Relaxed structures: I-42d CuGaS2(110) on Fm-3m BaF2(110)

2 cells of CuGaS2(110) on 3 of BaF2(110), with [1-10] along [1-1-2]; the film is strained by +1.9% and +0.5% in the plane and −1.0% along its normal. The learned potential PET-MAD placed the film on the substrate, for up to three pairs of terminations. DFT then relaxed up to 6 Å on each side of the interface, with the rest of the substrate held and the rest of the film rigid, and the same atoms of each slab alone.

The interface (27 Ba, 24 Cu, 54 F, 24 Ga and 48 S atoms), relaxed in r2SCAN+rVV10:
177
Lattice="4.3524 6.1552 0 -8.7048 6.1552 0 0 0 56" pbc="T T F"
Ba -0.001 0 7.549
F -6.527 4.73 7.461
F -2.175 4.73 7.461
F 2.177 4.73 7.461
Ba -4.354 6.155 7.549
Ba -0.001 6.155 7.549
F -6.528 7.579 7.471
F -2.176 7.579 7.471
F 2.176 7.579 7.471
Ba -2.179 3.079 9.526
Ba 2.174 3.079 9.526
Ba -2.179 9.234 9.526
F 0 1.529 9.606
F -4.354 4.629 9.605
F -0.001 4.629 9.605
F -4.352 7.684 9.606
F 0 7.684 9.606
F -4.354 10.784 9.605
Ba -0.002 0 11.8
F -2.177 1.545 11.768
F -2.175 4.61 11.768
F 2.177 4.61 11.768
Ba -4.354 6.156 11.8
Ba -0.002 6.156 11.8
F -6.53 7.7 11.768
F -2.177 7.7 11.768
F -2.176 10.765 11.768
F 0 1.539 13.966
Ba -2.176 3.078 13.966
Ba 2.176 3.078 13.966
F -4.352 4.616 13.966
F 0 4.616 13.966
F -4.352 7.694 13.966
F 0 7.694 13.966
Ba -2.176 9.233 13.966
F -4.352 10.772 13.966
Ba 0 0 16.142
F -2.176 1.539 16.142
F -6.529 4.616 16.142
F -2.176 4.616 16.142
F 2.176 4.616 16.142
Ba -4.352 6.155 16.142
Ba 0 6.155 16.142
F -6.529 7.694 16.142
F -2.176 7.694 16.142
F 0 1.539 18.318
Ba -2.176 3.078 18.318
Ba 2.176 3.078 18.318
F -4.352 4.616 18.318
F 0 4.616 18.318
F -4.352 7.694 18.318
F 0 7.694 18.318
Ba -2.176 9.233 18.318
F -4.352 10.772 18.318
Ba -0.008 0.01 20.496
F -2.15 4.587 20.537
F 2.183 4.63 20.474
Ba -4.331 6.141 20.486
Ba -0.013 6.169 20.518
F -6.524 7.704 20.498
F -2.177 7.709 20.507
F 2.173 7.691 20.505
F -2.209 10.79 20.512
F -4.349 7.721 22.615
Ba -6.509 9.233 22.602
F 0.062 1.565 22.661
Ba -2.177 3.033 22.739
F -4.38 4.646 22.655
F -0.057 7.734 22.678
Ba -2.197 9.293 22.745
F 0.107 4.651 22.761
F -4.437 10.856 22.817
F -2.235 4.798 24.548
F 2.191 7.18 24.564
F -6.451 7.788 24.702
F -6.472 4.768 24.828
Ba -4.348 6.22 24.765
Ba -0.185 6.245 24.84
F -2.25 7.715 24.804
Ba -8.498 6.303 24.865
F 0.354 4.12 26.351
S -3.173 4.475 27.548
S -5.322 10.572 27.532
Ga 1.314 3.656 27.831
S -7.547 7.514 27.839
S -0.994 7.575 27.871
Cu -2.935 6.507 28.347
Ga -4.995 3.602 28.355
Cu 3.554 6.447 28.355
Cu -2.19 3.816 29.52
Cu -4.397 9.998 29.531
S 0.058 4.443 29.628
Ga 0.106 6.716 29.691
Ga -6.441 6.827 29.68
S 2.222 7.63 29.687
S -4.298 7.66 29.69
S -2.179 10.674 29.698
Cu 1.174 3.742 31.509
S -3.189 4.53 31.508
Ga -3.178 6.837 31.532
Ga 3.357 6.836 31.531
S -1.002 7.576 31.534
Cu -0.996 9.874 31.505
S -5.371 10.687 31.511
S -7.534 7.602 31.55
Ga -2.096 3.748 33.383
S 0.074 4.518 33.378
Cu -6.437 6.817 33.381
Cu 0.091 6.817 33.381
S -4.277 7.6 33.387
S 2.252 7.6 33.387
Ga -4.272 9.903 33.383
S -2.102 10.673 33.378
Ga 1.169 3.747 35.24
S -3.19 4.52 35.245
Cu -3.173 6.82 35.237
Cu 3.355 6.82 35.237
S -7.54 7.599 35.234
S -1.011 7.599 35.234
Ga -1.007 9.902 35.24
S -5.366 10.675 35.245
Cu -2.085 3.739 37.095
S 0.076 4.522 37.101
Ga -6.448 6.826 37.097
Ga 0.08 6.826 37.097
S -4.278 7.596 37.092
S 2.251 7.596 37.092
Cu -4.261 9.894 37.095
S -2.1 10.678 37.101
S -3.188 4.521 38.948
S -5.364 10.676 38.948
Cu 1.179 3.742 38.951
Ga -3.183 6.825 38.954
Ga 3.346 6.825 38.954
S -7.542 7.597 38.959
S -1.014 7.597 38.959
Cu -0.997 9.897 38.951
Ga -2.096 3.748 40.811
S 0.074 4.518 40.806
Cu -6.437 6.817 40.809
Cu 0.091 6.817 40.809
S -4.277 7.6 40.815
S 2.252 7.6 40.815
Ga -4.272 9.903 40.811
S -2.102 10.673 40.806
Ga 1.169 3.747 42.668
S -3.19 4.52 42.673
Cu -3.173 6.82 42.665
Cu 3.355 6.82 42.665
S -7.54 7.599 42.662
S -1.011 7.599 42.662
Ga -1.007 9.902 42.668
S -5.366 10.675 42.673
Cu -2.085 3.723 44.55
S 0.068 4.539 44.533
Ga -6.445 6.847 44.527
Ga 0.083 6.847 44.527
S -4.268 7.583 44.51
S 2.261 7.583 44.51
Cu -4.261 9.879 44.55
S -2.108 10.694 44.533
S -3.266 4.48 46.385
Ga -3.164 6.767 46.376
Ga 3.365 6.767 46.376
S -7.568 7.646 46.361
S -1.039 7.646 46.361
S -5.442 10.636 46.385
Cu 0.958 3.833 46.542
Cu -1.218 9.988 46.542
Ga -1.653 3.584 47.697
Cu -6.166 6.555 47.711
Cu 0.363 6.555 47.711
Ga -3.83 9.739 47.697
S -4.214 7.579 48.216
S 2.314 7.579 48.216
S 0.108 4.525 48.536
S -2.068 10.68 48.536

The strained slab of I-42d CuGaS2(110) alone (24 Cu, 24 Ga and 48 S atoms), relaxed in r2SCAN+rVV10:
96
Lattice="4.3524 6.1552 0 -8.7048 6.1552 0 0 0 34.56" pbc="T T F"
S -3.155 4.529 6.781
S -5.331 10.685 6.781
S -7.499 7.587 7.07
S -0.971 7.587 7.07
Ga -4.939 3.598 7.591
Ga 1.589 3.598 7.591
Cu -2.921 6.564 7.572
Cu 3.608 6.564 7.573
Cu -2.283 3.816 8.758
Cu -4.459 9.971 8.758
S -0.012 4.486 8.921
Ga -6.443 6.777 8.913
Ga 0.086 6.777 8.913
S -4.308 7.645 8.947
S 2.22 7.645 8.947
S -2.188 10.641 8.921
Cu 1.164 3.727 10.754
S -3.202 4.539 10.772
Ga -3.179 6.845 10.786
Ga 3.349 6.845 10.785
S -7.533 7.586 10.79
S -1.005 7.586 10.79
Cu -1.012 9.882 10.754
S -5.378 10.694 10.772
Ga -2.1 3.749 12.638
S 0.07 4.519 12.633
Cu -6.441 6.818 12.636
Cu 0.087 6.818 12.636
S -4.281 7.601 12.642
S 2.248 7.601 12.642
Ga -4.276 9.904 12.638
S -2.106 10.674 12.633
Ga 1.165 3.748 14.495
S -3.194 4.521 14.5
Cu -3.177 6.821 14.492
Cu 3.351 6.821 14.492
S -7.544 7.6 14.489
S -1.016 7.6 14.489
Ga -1.011 9.904 14.495
S -5.37 10.676 14.5
S -4.282 7.597 16.347
S 2.247 7.597 16.347
Cu -2.089 3.74 16.35
S 0.072 4.524 16.356
Ga -6.452 6.827 16.352
Ga 0.076 6.827 16.352
Cu -4.265 9.895 16.35
S -2.105 10.679 16.356
Cu 1.175 3.743 18.206
S -3.192 4.522 18.203
Ga -3.187 6.826 18.209
Ga 3.342 6.826 18.209
S -7.546 7.598 18.214
S -1.018 7.598 18.214
Cu -1.001 9.899 18.206
S -5.368 10.678 18.203
Ga -2.1 3.749 20.066
S 0.07 4.519 20.061
Cu -6.441 6.818 20.064
Cu 0.087 6.818 20.064
S -4.281 7.601 20.07
S 2.248 7.601 20.07
Ga -4.276 9.904 20.066
S -2.106 10.674 20.061
Ga 1.165 3.748 21.923
S -3.194 4.521 21.928
Cu -3.177 6.821 21.92
Cu 3.351 6.821 21.92
S -7.544 7.6 21.917
S -1.016 7.6 21.917
Ga -1.011 9.904 21.923
S -5.37 10.676 21.928
Cu -2.089 3.724 23.805
S 0.064 4.54 23.788
Ga -6.449 6.848 23.782
Ga 0.079 6.848 23.782
S -4.272 7.585 23.765
S 2.257 7.585 23.765
Cu -4.266 9.88 23.805
S -2.112 10.695 23.788
S -3.27 4.481 25.641
Ga -3.168 6.768 25.631
Ga 3.361 6.768 25.631
S -7.572 7.647 25.616
S -1.043 7.647 25.616
S -5.447 10.637 25.641
Cu 0.954 3.834 25.797
Cu -1.222 9.989 25.797
Ga -1.657 3.585 26.952
Cu -6.17 6.556 26.966
Cu 0.359 6.556 26.966
Ga -3.834 9.74 26.952
S -4.218 7.58 27.471
S 2.31 7.58 27.471
S 0.104 4.526 27.791
S -2.072 10.681 27.791
